Relaxed structures from a DFT study of gaseous Ru(tBu-dad); name: (1,4-di-tert-butyl-1,4-diazabutadiene)ruthenium

They can include metastable forms and fragments. An ion may have rearranged or come apart. Learned potentials proposed many of the starting structures.

The neutral form of Ru(tBu-dad) (10 C, 20 H, 2 N and 1 Ru atoms, triplet), relaxed in ωB97X-D3(BJ):
33
pbc="F F F"
Ru 0.162 1.233 -0.149
C -0.461 0.065 3.547
C -1.244 0.551 2.32
C -1.129 2.078 2.189
C -2.718 0.138 2.416
N -0.64 0.05 1.09
C -0.517 -1.289 0.752
C 0.141 -1.516 -0.417
N 0.595 -0.371 -1.053
C 1.271 -0.343 -2.345
C 0.355 -0.883 -3.451
C 2.586 -1.132 -2.293
C 1.558 1.15 -2.576
H -0.499 -1.032 3.623
H -0.879 0.485 4.477
H 0.596 0.363 3.464
H -0.062 2.37 2.08
H -1.516 2.609 3.072
H -1.701 2.43 1.309
H -2.813 -0.957 2.479
H -3.193 0.57 3.312
H -3.266 0.476 1.523
H -0.929 -2.072 1.392
H 0.318 -2.505 -0.844
H -0.587 -0.313 -3.474
H 0.84 -0.813 -4.439
H 0.107 -1.94 -3.268
H 3.13 -1.058 -3.249
H 2.393 -2.198 -2.097
H 3.228 -0.748 -1.487
H 2.227 1.537 -1.784
H 2.043 1.342 -3.545
H 0.606 1.723 -2.573

The cation of Ru(tBu-dad) (10 C, 20 H, 2 N and 1 Ru atoms, charge +1, doublet), relaxed in ωB97X-D3(BJ):
33
pbc="F F F"
Ru 0.176 1.215 -0.161
C -0.301 0.427 3.444
C -1.303 0.552 2.29
C -1.53 2.027 1.923
C -2.625 -0.146 2.611
N -0.659 -0.015 1.081
C -0.572 -1.274 0.776
C 0.166 -1.531 -0.446
N 0.589 -0.453 -1.034
C 1.33 -0.37 -2.314
C 0.308 -0.5 -3.449
C 2.421 -1.435 -2.409
C 1.934 1.045 -2.283
H -0.112 -0.63 3.683
H -0.701 0.918 4.344
H 0.657 0.903 3.185
H -0.571 2.522 1.632
H -1.892 2.603 2.786
H -2.269 2.133 1.113
H -2.469 -1.191 2.917
H -3.119 0.369 3.448
H -3.304 -0.127 1.744
H -1.01 -2.065 1.391
H 0.349 -2.533 -0.842
H -0.489 0.253 -3.349
H 0.803 -0.355 -4.42
H -0.155 -1.498 -3.444
H 3.014 -1.276 -3.321
H 1.994 -2.447 -2.469
H 3.099 -1.387 -1.543
H 2.706 1.139 -1.504
H 2.394 1.307 -3.246
H 1.141 1.823 -2.136

The anion of Ru(tBu-dad) (10 C, 20 H, 2 N and 1 Ru atoms, charge -1, doublet), relaxed in ωB97X-D3(BJ):
33
pbc="F F F"
Ru 1.026 -0.505 0.687
C -0.213 -0.289 3.275
C -1.36 0.107 2.332
C -2.442 -0.991 2.348
C -1.965 1.448 2.784
N -0.736 0.208 1.03
C -1.407 0.591 -0.116
C -0.694 0.46 -1.282
N 0.557 -0.109 -1.147
C 1.524 -0.187 -2.222
C 2.715 -0.945 -1.614
C 1.979 1.217 -2.666
C 0.975 -0.967 -3.43
H -0.564 -0.526 4.295
H 0.279 -1.202 2.871
H 0.531 0.523 3.327
H -1.992 -1.945 2.033
H -3.245 -0.746 1.634
H -2.892 -1.113 3.351
H -1.194 2.233 2.743
H -2.363 1.386 3.813
H -2.791 1.749 2.118
H -2.43 0.982 -0.075
H -1.079 0.768 -2.261
H 3.031 -0.42 -0.685
H 2.415 -1.973 -1.357
H 3.587 -0.978 -2.29
H 2.755 1.17 -3.452
H 2.378 1.759 -1.794
H 1.123 1.791 -3.056
H 1.746 -1.097 -4.212
H 0.627 -1.959 -3.101
H 0.119 -0.44 -3.881
